Relaxed surfaces of Zr4Fe4Ge7 (I4/mmm)

Miller indices refer to the conventional cell with roughly a = 13.5 Å, c = 5.2 Å. A slab's termination, or an adsorbate's site, needn't be the most stable one. Unless it was free, the lattice is the bulk crystal's, which may come from another functional.

A (100) slab (16 Fe, 28 Ge and 16 Zr atoms), relaxed in RPBE with the first 26 atoms held:
60
Lattice="5.2169 0 0 0 13.5662 0 0 0 27.3007" pbc="T T F"
Ge 0 6.783 11.428
Ge 0 2.797 11.486
Ge 0 10.769 11.486
Zr 0 0 11.638
Fe 1.304 4.764 12.264
Fe 3.913 4.764 12.264
Fe 1.304 8.802 12.264
Fe 3.913 8.802 12.264
Zr 2.608 1.868 12.415
Zr 2.608 11.699 12.415
Ge 2.608 6.783 13.018
Ge 1.306 0 14.283
Ge 3.911 0 14.283
Zr 0 2.645 14.283
Ge 2.608 3.928 14.283
Ge 0 5.518 14.283
Ge 0 8.049 14.283
Ge 2.608 9.638 14.283
Zr 0 10.922 14.283
Ge 2.608 6.783 15.549
Zr 2.608 1.868 16.151
Zr 2.608 11.699 16.151
Fe 1.304 4.764 16.302
Fe 3.913 4.764 16.302
Fe 1.304 8.802 16.302
Fe 3.913 8.802 16.302
Ge 2.608 1.338 7.329
Ge 2.608 12.229 7.329
Ge 0 2.961 7.426
Ge 0 10.605 7.426
Zr 2.608 4.148 7.6
Ge 1.331 6.783 7.644
Ge 3.886 6.783 7.644
Zr 2.608 9.419 7.6
Ge 0 0 8.738
Zr 0 4.932 9.393
Zr 0 8.635 9.393
Fe 1.3 1.993 9.462
Fe 3.917 1.993 9.462
Fe 1.3 11.574 9.462
Fe 3.917 11.574 9.462
Ge 2.608 0 10.303
Ge 2.608 3.964 10.314
Zr 2.608 6.783 10.261
Ge 2.608 9.603 10.314
Zr 0 0 16.875
Ge 0 2.756 16.961
Ge 0 10.81 16.962
Ge 0 6.783 17.253
Zr 2.608 6.784 18.232
Ge 2.608 0 18.372
Ge 2.608 3.999 18.535
Ge 2.608 9.569 18.541
Fe 1.238 1.971 18.91
Fe 3.979 1.971 18.91
Fe 1.237 11.596 18.911
Fe 3.98 11.596 18.911
Zr 0 4.644 18.996
Zr 0 8.922 18.996
Ge 0 0.001 19.849

A (100) slab with H added as an adsorbate (16 Fe, 28 Ge, 1 H and 16 Zr atoms, net moment 0.6 μB), relaxed in RPBE with the first 45 atoms held:
61
Lattice="5.2169 0 0 0 13.5662 0 0 0 27.3007" pbc="T T F"
Ge 2.608 1.338 6.079
Ge 2.608 12.229 6.079
Ge 0 2.961 6.176
Ge 0 10.605 6.176
Zr 2.608 4.148 6.35
Ge 1.331 6.783 6.394
Ge 3.886 6.783 6.394
Zr 2.608 9.419 6.35
Ge 0 0 7.488
Zr 0 4.932 8.143
Zr 0 8.635 8.143
Fe 1.3 1.993 8.212
Fe 3.917 1.993 8.212
Fe 1.3 11.574 8.212
Fe 3.917 11.574 8.212
Zr 2.608 6.783 9.011
Ge 2.608 0 9.053
Ge 2.608 3.964 9.064
Ge 2.608 9.603 9.064
Ge 0 2.797 10.236
Ge 0 6.783 10.178
Ge 0 10.769 10.236
Zr 0 0 10.388
Fe 1.304 4.764 11.014
Fe 3.913 4.764 11.014
Fe 1.304 8.802 11.014
Fe 3.913 8.802 11.014
Zr 2.608 1.868 11.165
Zr 2.608 11.699 11.165
Ge 2.608 6.783 11.768
Ge 1.306 0 13.033
Ge 3.911 0 13.033
Zr 0 2.645 13.033
Ge 2.608 3.928 13.033
Ge 0 5.518 13.033
Ge 0 8.049 13.033
Ge 2.608 9.638 13.033
Zr 0 10.922 13.033
Ge 2.608 6.783 14.299
Zr 2.608 1.868 14.901
Zr 2.608 11.699 14.901
Fe 1.304 4.764 15.052
Fe 3.913 4.764 15.052
Fe 1.304 8.802 15.052
Fe 3.913 8.802 15.052
Zr 0 0 15.627
Ge 0.005 2.783 15.749
Ge 0.006 10.784 15.749
Ge 0.06 6.785 15.833
Zr 2.67 6.785 17.024
Ge 2.606 0 17.132
Ge 2.56 4.005 17.288
Ge 2.558 9.565 17.289
Fe 1.219 1.965 17.689
Fe 3.955 2.003 17.661
Zr 5.172 4.853 17.75
Fe 1.214 11.603 17.693
Fe 3.956 11.565 17.661
Zr 5.168 8.718 17.751
H 4.224 6.787 18.489
Ge 5.146 0.003 18.598

A (100) slab with OH added as an adsorbate (16 Fe, 28 Ge, 1 H, 1 O and 16 Zr atoms, net moment 0.3 μB), relaxed in RPBE with the first 45 atoms held:
62
Lattice="5.2169 0 0 0 13.5662 0 0 0 27.3007" pbc="T T F"
Ge 2.608 1.338 6.079
Ge 2.608 12.229 6.079
Ge 0 2.961 6.176
Ge 0 10.605 6.176
Zr 2.608 4.148 6.35
Ge 1.331 6.783 6.394
Ge 3.886 6.783 6.394
Zr 2.608 9.419 6.35
Ge 0 0 7.488
Zr 0 4.932 8.143
Zr 0 8.635 8.143
Fe 1.3 1.993 8.212
Fe 3.917 1.993 8.212
Fe 1.3 11.574 8.212
Fe 3.917 11.574 8.212
Zr 2.608 6.783 9.011
Ge 2.608 0 9.053
Ge 2.608 3.964 9.064
Ge 2.608 9.603 9.064
Ge 0 2.797 10.236
Ge 0 6.783 10.178
Ge 0 10.769 10.236
Zr 0 0 10.388
Fe 1.304 4.764 11.014
Fe 3.913 4.764 11.014
Fe 1.304 8.802 11.014
Fe 3.913 8.802 11.014
Zr 2.608 1.868 11.165
Zr 2.608 11.699 11.165
Ge 2.608 6.783 11.768
Ge 1.306 0 13.033
Ge 3.911 0 13.033
Zr 0 2.645 13.033
Ge 2.608 3.928 13.033
Ge 0 5.518 13.033
Ge 0 8.049 13.033
Ge 2.608 9.638 13.033
Zr 0 10.922 13.033
Ge 2.608 6.783 14.299
Zr 2.608 1.868 14.901
Zr 2.608 11.699 14.901
Fe 1.304 4.764 15.052
Fe 3.913 4.764 15.052
Fe 1.304 8.802 15.052
Fe 3.913 8.802 15.052
Zr 0 0 15.627
Ge 0.005 2.784 15.752
Ge 0.089 6.783 15.835
Ge 0.005 10.783 15.752
Zr 2.707 6.784 17.011
Ge 2.6 0 17.136
Ge 2.567 3.996 17.274
Ge 2.566 9.572 17.273
Fe 1.222 1.981 17.702
Fe 3.963 1.995 17.665
Fe 1.222 11.586 17.702
Fe 3.962 11.571 17.665
Zr 5.186 4.873 17.776
Zr 5.185 8.693 17.777
Ge 5.184 0 18.598
O 4.283 6.782 18.833
H 3.817 6.781 19.687

A (100) slab with OH added as an adsorbate (16 Fe, 28 Ge, 1 H, 1 O and 16 Zr atoms), relaxed in RPBE with the first 45 atoms held:
62
Lattice="5.2169 0 0 0 13.5662 0 0 0 27.3007" pbc="T T F"
Ge 2.608 1.338 6.079
Ge 2.608 12.229 6.079
Ge 0 2.961 6.176
Ge 0 10.605 6.176
Zr 2.608 4.148 6.35
Ge 1.331 6.783 6.394
Ge 3.886 6.783 6.394
Zr 2.608 9.419 6.35
Ge 0 0 7.488
Zr 0 4.932 8.143
Zr 0 8.635 8.143
Fe 1.3 1.993 8.212
Fe 3.917 1.993 8.212
Fe 1.3 11.574 8.212
Fe 3.917 11.574 8.212
Zr 2.608 6.783 9.011
Ge 2.608 0 9.053
Ge 2.608 3.964 9.064
Ge 2.608 9.603 9.064
Ge 0 2.797 10.236
Ge 0 6.783 10.178
Ge 0 10.769 10.236
Zr 0 0 10.388
Fe 1.304 4.764 11.014
Fe 3.913 4.764 11.014
Fe 1.304 8.802 11.014
Fe 3.913 8.802 11.014
Zr 2.608 1.868 11.165
Zr 2.608 11.699 11.165
Ge 2.608 6.783 11.768
Ge 1.306 0 13.033
Ge 3.911 0 13.033
Zr 0 2.645 13.033
Ge 2.608 3.928 13.033
Ge 0 5.518 13.033
Ge 0 8.049 13.033
Ge 2.608 9.638 13.033
Zr 0 10.922 13.033
Ge 2.608 6.783 14.299
Zr 2.608 1.868 14.901
Zr 2.608 11.699 14.901
Fe 1.304 4.764 15.052
Fe 3.913 4.764 15.052
Fe 1.304 8.802 15.052
Fe 3.913 8.802 15.052
Zr 0 0 15.631
Ge 0 2.789 15.759
Ge 0 10.777 15.759
Ge 0 6.783 15.877
Zr 2.608 6.783 16.933
Ge 2.608 0 17.152
Ge 2.608 4.022 17.306
Ge 2.608 9.544 17.306
Fe 1.24 2 17.686
Fe 3.977 2 17.686
Fe 1.24 11.565 17.687
Fe 3.977 11.565 17.687
Zr 0 4.896 17.844
Zr 0 8.67 17.844
Ge 0 0 18.596
O 0 6.783 19.155
H 0 6.783 20.128
